Relaxed surfaces of Al2Na2CaMg3S8 (P1)

Miller indices refer to the conventional cell with roughly a = 8.7 Å, b = 6.8 Å, c = 6.4 Å, alpha = 90.0°, beta = 90.0°, gamma = 90.0°. A slab's termination, or an adsorbate's site, needn't be the most stable one. Unless it was free, the lattice is the bulk crystal's, which may come from another functional.

A (1-10) slab (4 Al, 2 Ca, 6 Mg, 4 Na and 16 S atoms), relaxed in r2SCAN with the first 12 atoms held:
32
Lattice="6.4268 0 0 -0.0212 10.9986 0 0 0 24.7617" pbc="T T F"
S 3.788 9.647 10.422
Ca 0.12 9.887 10.633
S 0.848 3.374 11.291
Mg 3.279 3.7 11.45
S 3.781 6.142 11.758
Na 0.132 5.942 11.863
Na 3.373 10.872 12.898
S 0.582 10.86 13.1
Mg 0.036 2.205 13.274
S 4.044 2.494 13.448
Mg 3.263 7.059 14.043
S 0.83 7.394 14.075
S 0.534 4.049 7.538
Na 3.266 4.265 7.477
S 3.993 6.817 7.985
Mg 6.225 6.151 8.29
S 0.786 0.625 8.662
Mg 3.086 0.536 9.167
Al 0.098 2.688 9.232
S 4.237 2.595 9.478
S 0.967 7.495 9.841
Al 3.211 7.452 9.945
Al 0.062 9.408 14.764
S 4.225 9.177 14.869
S 0.95 3.305 15.259
Al 3.225 3.256 15.429
S 3.815 5.415 15.849
Ca 0.106 5.722 15.996
Mg 3.01 10.673 16.327
S 0.814 9.897 16.793
Na 0.033 1.478 17.088
S 3.738 1.821 17.075

A (110) slab (4 Al, 2 Ca, 6 Mg, 4 Na and 16 S atoms), relaxed in r2SCAN with the first 12 atoms held:
32
Lattice="6.4268 0 0 0.0212 11.0647 0 0 0 24.9429" pbc="T T F"
S 4.044 8.182 10.439
Mg 0.036 7.946 10.681
S 0.83 3.124 11.165
Mg 3.263 3.017 11.484
S 3.781 0.584 11.858
Na 0.132 0.641 12.077
Na 3.395 7.052 12.866
S 0.603 7.245 12.924
Ca 0.141 4.622 13.312
S 3.81 4.362 13.498
Mg 3.3 10.794 14.167
S 0.869 10.566 14.449
S 0.483 2.986 7.418
Na 3.249 2.695 7.553
S 3.778 0.083 8.114
Ca 0.03 0.468 8.11
S 0.753 6.283 9.012
Al 0.075 4.134 9.259
Mg 3.079 6.313 9.362
S 4.225 4.244 9.589
S 0.982 10.071 10.119
Al 3.22 10.306 10.081
Al 0.074 8.456 14.78
S 4.242 8.645 14.902
Al 3.251 3.502 15.546
S 0.976 3.354 15.563
Mg 6.313 1.272 15.681
S 3.968 1.38 15.878
Mg 3.112 7.051 16.329
S 0.838 7.597 16.659
S 3.821 4.938 17.153
Na 0.108 5.131 17.429

A (100) slab (4 Al, 2 Ca, 6 Mg, 4 Na and 16 S atoms), relaxed in r2SCAN with the first 14 atoms held:
32
Lattice="6.4268 0 0 0.0212 6.8593 0 0 0 30.3733" pbc="T T F"
Al 0.033 1.213 11.765
S 4.217 1.507 11.802
S 0.83 1.953 13.733
Ca 0.141 4.566 13.905
Mg 3.263 2.136 14.016
S 3.81 4.548 14.224
S 3.781 0.908 16.15
Na 0.132 1.114 16.242
Al 3.21 5.557 16.163
S 0.979 5.414 16.286
S 4.044 4.493 17.97
Mg 3.279 2.177 18.259
Mg 0.036 4.535 18.305
S 0.848 2.254 18.613
S 0.982 5.342 7.439
Na 0.111 1.101 7.517
S 3.734 1.01 7.64
Al 2.951 5.919 8.08
S 4.054 4.541 9.39
Mg 0.08 4.627 9.559
Mg 3.228 2.246 9.665
S 0.795 2.309 9.949
S 0.621 5.9 11.578
Na 3.419 5.749 11.785
S 4.216 1.352 20.341
S 0.571 5.817 20.32
Al 0.05 1.154 20.42
Na 3.382 5.634 20.443
Mg 3.088 2.494 22.122
S 0.763 1.93 22.41
Ca 6.42 4.554 22.651
S 3.759 4.558 22.943

A (2-30) slab (12 Al, 6 Ca, 18 Mg, 12 Na and 48 S atoms), relaxed in r2SCAN with the first 44 atoms held:
96
Lattice="6.4268 0 0 -0.0424 29.2515 0 0 0 29.1595" pbc="T T F"
Na 3.373 12.026 11.622
Al 0.012 21.72 11.65
S 4.022 14.702 11.68
S 0.582 12.05 11.822
S 4.195 21.551 11.893
S 0.957 15.768 13.276
Mg 3.263 8.488 13.45
S 0.83 8.823 13.419
S 3.76 25.608 13.399
Al 3.188 15.811 13.46
S 3.788 17.996 13.466
S 0.827 22.801 13.45
Mg 3.258 23.151 13.546
Na 0.11 25.431 13.539
Na 3.395 1.215 13.648
Mg 0.036 3.576 13.588
Ca 0.12 18.27 13.629
S 4.044 3.892 13.706
Al 0.033 10.91 13.676
S 0.603 1.24 13.848
S 4.217 10.741 13.919
S 0.979 4.957 15.302
S 3.781 14.797 15.425
S 0.809 27.264 15.445
Al 3.21 5 15.486
S 3.81 7.186 15.492
S 0.848 11.99 15.476
Mg 3.242 26.929 15.476
Mg 3.279 12.34 15.572
Na 0.132 14.62 15.565
Mg 0.015 22.017 15.614
Al 0.055 0.099 15.702
Ca 0.141 7.46 15.655
Na 3.373 19.656 15.674
S 4.022 22.333 15.732
S 0.582 19.681 15.874
S 4.195 29.182 15.945
S 0.957 23.398 17.328
S 0.869 1.18 17.502
S 3.802 3.987 17.451
Mg 3.263 16.119 17.502
S 0.83 16.454 17.471
Al 3.188 23.442 17.512
S 3.788 25.627 17.518
Na 3.263 4.499 7.547
S 0.525 4.25 7.578
S 4.028 7.076 7.635
Mg 6.248 6.453 8.022
S 0.779 1.087 9.302
S 1.02 8.035 9.303
Al 3.292 8.159 9.426
Al 0.091 3.224 9.486
S 3.787 10.336 9.539
Na 3.201 22.924 9.634
S 3.93 25.535 9.584
Ca 0.024 10.421 9.705
S 0.452 22.733 9.717
S 4.241 3.201 9.834
Mg 3.056 1.141 9.905
Mg 6.168 24.951 10.004
S 0.913 26.569 11.264
S 0.873 4.261 11.373
S 3.834 7.135 11.446
S 0.716 19.587 11.37
Al 3.155 26.544 11.382
Mg 3.279 4.749 11.515
S 3.724 28.774 11.526
Na 0.182 6.906 11.609
Ca 0.042 29.065 11.574
Mg 3.007 19.521 11.841
Mg 6.228 14.239 12.012
Mg 3.085 1.698 17.072
Na 3.439 9.045 17.48
Ca 0.08 25.902 17.61
Na 0.148 3.786 17.659
Mg 0.048 11.289 17.699
S 4.055 11.661 17.759
Al 0.063 18.556 17.774
S 0.662 8.949 17.875
S 4.226 18.365 17.908
Mg 3.036 5.751 19.04
Mg 3.014 20.094 19.081
S 0.955 12.767 19.402
S 3.718 22.35 19.403
S 0.749 5.638 19.477
Na 0.007 21.988 19.507
Al 3.228 12.735 19.591
S 3.819 14.935 19.618
Ca 0.107 15.259 19.724
S 0.818 19.407 19.683
S 4.223 7.685 19.776
Al 0.1 7.754 19.759
Mg 2.988 9.379 21.001
S 3.734 11.609 21.443
Na 0.02 11.286 21.544
S 0.806 8.734 21.611
